Relaxed crystal structures

NiAl2O4 (P4122), relaxed in r2SCAN+U:
{"group": "P4_122", "cell": {"a": 5.699, "c": 7.998}, "sites": [["Al", "4c", 0.2551, 0.2551, 0.375], ["Ni", "4a", 0, 0.247, 0], ["Al", "4b", 0.5, 0.2457, 0], ["O", "8d", 0.0103, 0.2671, 0.7427], ["O", "8d", 0.2662, 0.4916, 0.9882]]}

NiAl2O4 (Imma), relaxed in r2SCAN+U:
{"group": "Imma", "cell": {"a": 5.693, "b": 5.859, "c": 7.938}, "sites": [["Ni", "4e", 0, 0.25, 0.634], ["Al", "4a", 0, 0, 0], ["Al", "4c", 0.25, 0.25, 0.25], ["O", "8h", 0, 0.0357, 0.2382], ["O", "8i", 0.2213, 0.25, 0.0096]]}

Mg3NiO4 (Cmmm), relaxed in r2SCAN+U:
{"group": "Cmmm", "cell": {"a": 8.39, "b": 5.927, "c": 2.973}, "sites": [["Ni", "2a", 0, 0, 0], ["Mg", "2b", 0.5, 0, 0], ["Mg", "4f", 0.25, 0.25, 0.5], ["O", "4g", 0.2516, 0, 0], ["O", "4j", 0, 0.2522, 0.5]]}

Mg5Ni3Ta4O18 (P3), relaxed in r2SCAN+U:
{"group": "P3", "cell": {"a": 5.135, "c": 14.061}, "sites": [["Ta", "1a", 0, 0, 0.143], ["Ta", "1a", 0, 0, 0.3572], ["Ta", "1a", 0, 0, 0.6455], ["Ta", "1a", 0, 0, 0.8595], ["Ni", "1b", "1/3", "2/3", 0.0149], ["Ni", "1b", "1/3", "2/3", 0.3148], ["Ni", "1c", "2/3", "1/3", 0.6879], ["Mg", "1c", "2/3", "1/3", 0.9869], ["Mg", "1c", "2/3", "1/3", 0.1926], ["Mg", "1c", "2/3", "1/3", 0.4862], ["Mg", "1b", "1/3", "2/3", 0.5162], ["Mg", "1b", "1/3", "2/3", 0.8115], ["O", "3d", 0.3477, 0.3206, 0.086], ["O", "3d", 0.289, -0.0002, 0.2511], ["O", "3d", 0.32, 0.345, 0.4173], ["O", "3d", 0.6798, 0.6549, 0.586], ["O", "3d", 0.7108, 0.0004, 0.7522], ["O", "3d", 0.653, 0.6808, 0.9174]]}

NiSc2HfO6 (R3), relaxed in r2SCAN+U:
{"group": "R3", "cell": {"a": 5.282, "c": 14.285}, "sites": [["Sc", "3a", 0, 0, 0.145], ["Ni", "3a", 0, 0, 0.3528], ["Hf", "3a", 0, 0, 0.6494], ["Sc", "3a", 0, 0, 0.8577], ["O", "9b", 0.3018, -0.0042, 0.2518], ["O", "9b", 0.7019, -0.001, 0.7516]]}

NiSc2TiO6 (R3), relaxed in r2SCAN+U:
{"group": "R3", "cell": {"a": 5.203, "c": 13.934}, "sites": [["Sc", "3a", 0, 0, 0.145], ["Ni", "3a", 0, 0, 0.3547], ["Ti", "3a", 0, 0, 0.6519], ["Sc", "3a", 0, 0, 0.8607], ["O", "9b", 0.2987, -0.026, 0.2544], ["O", "9b", 0.706, -0.0039, 0.7509]]}

NiAl2HfO6 (R3), relaxed in r2SCAN+U:
{"group": "R3", "cell": {"a": 4.966, "c": 13.805}, "sites": [["Al", "3a", 0, 0, 0.148], ["Ni", "3a", 0, 0, 0.3528], ["Hf", "3a", 0, 0, 0.6405], ["Al", "3a", 0, 0, 0.8432], ["O", "9b", 0.3173, 0.0226, 0.2409], ["O", "9b", 0.6861, -0.0225, 0.7523]]}

Li3Ni2Al3O8 (C2/m), relaxed in r2SCAN+U:
{"group": "C2/m", "cell": {"a": 9.899, "b": 5.664, "c": 5.734, "beta": 124.62}, "sites": [["Ni", "2a", 0, 0, 0], ["Al", "2b", 0, 0.5, 0], ["Al", "4e", 0.25, 0.25, 0], ["Ni", "2c", 0, 0, 0.5], ["Li", "2d", 0, 0.5, 0.5], ["Li", "4f", 0.25, 0.25, 0.5], ["O", "8j", 0.985, 0.2621, 0.224], ["O", "4i", 0.2483, 0, 0.2174], ["O", "4i", 0.7414, 0, 0.225]]}

NiScAlO4 (P4122), relaxed in r2SCAN+U:
{"group": "P4_122", "cell": {"a": 5.907, "c": 8.352}, "sites": [["Al", "4c", 0.2517, 0.2517, 0.375], ["Ni", "4a", 0, 0.2403, 0], ["Sc", "4b", 0.5, 0.232, 0], ["O", "8d", 0.9927, 0.2479, 0.7514], ["O", "8d", 0.251, 0.4967, 0.0011]]}

NiHf(BO3)2 (R-3), relaxed in r2SCAN:
{"group": "R-3", "cell": {"a": 4.724, "c": 14.936}, "sites": [["Ni", "3a", 0, 0, 0], ["Hf", "3b", 0, 0, 0.5], ["B", "6c", 0, 0, 0.2526], ["O", "18f", 0.2904, -0.0021, 0.2506]]}

NiHf(BO3)2 (P2/c), relaxed in r2SCAN+U:
{"group": "P2/c", "cell": {"a": 8.212, "b": 4.734, "c": 7.476, "beta": 137.9}, "sites": [["Ni", "2a", 0, 0, 0], ["Hf", "2b", 0.5, 0.5, 0], ["B", "2e", 0, 0.4892, 0.25], ["B", "2f", 0.5, 0.0052, 0.25], ["O", "2e", 0, 0.2028, 0.25], ["O", "2f", 0.5, 0.7108, 0.25], ["O", "4g", 0.1494, 0.6402, 0.2552], ["O", "4g", 0.6405, 0.1469, 0.244]]}

NiHf(BO3)2 (Pnn2), relaxed in r2SCAN+U:
{"group": "Pnn2", "cell": {"a": 5.906, "b": 7.769, "c": 4.401}, "sites": [["Ni", "2a", 0, 0, 0], ["Hf", "2b", 0, 0.5, -0.0111], ["B", "4c", 0.1453, 0.2518, 0.5144], ["O", "4c", 0.0973, 0.2522, 0.8173], ["O", "4c", 0.1865, 0.0986, 0.3692], ["O", "4c", 0.1763, 0.4074, 0.3707]]}
